Relaxed crystal structures

Cu2Al2Se3S (C2), relaxed in r2SCAN:
{"group": "C2", "cell": {"a": 12.183, "b": 5.52, "c": 5.516, "beta": 116.53}, "sites": [["Cu", "4c", 0.1179, 0, 0.8519], ["Al", "4c", 0.1227, 0.4793, 0.3787], ["Se", "2a", 0, 0.7332, 0], ["Se", "4c", 0.2502, 0.7341, 0.7502], ["S", "2b", 0, 0.2471, 0.5]]}

Li2Al2Se3S (C2), relaxed in r2SCAN:
{"group": "C2", "cell": {"a": 12.021, "b": 5.825, "c": 5.767, "beta": 117.94}, "sites": [["Li", "4c", 0.1188, 0, 0.8582], ["Al", "4c", 0.1228, 0.4833, 0.3789], ["Se", "2a", 0, 0.7133, 0], ["Se", "4c", 0.2501, 0.7363, 0.7305], ["S", "2b", 0, 0.2713, 0.5]]}
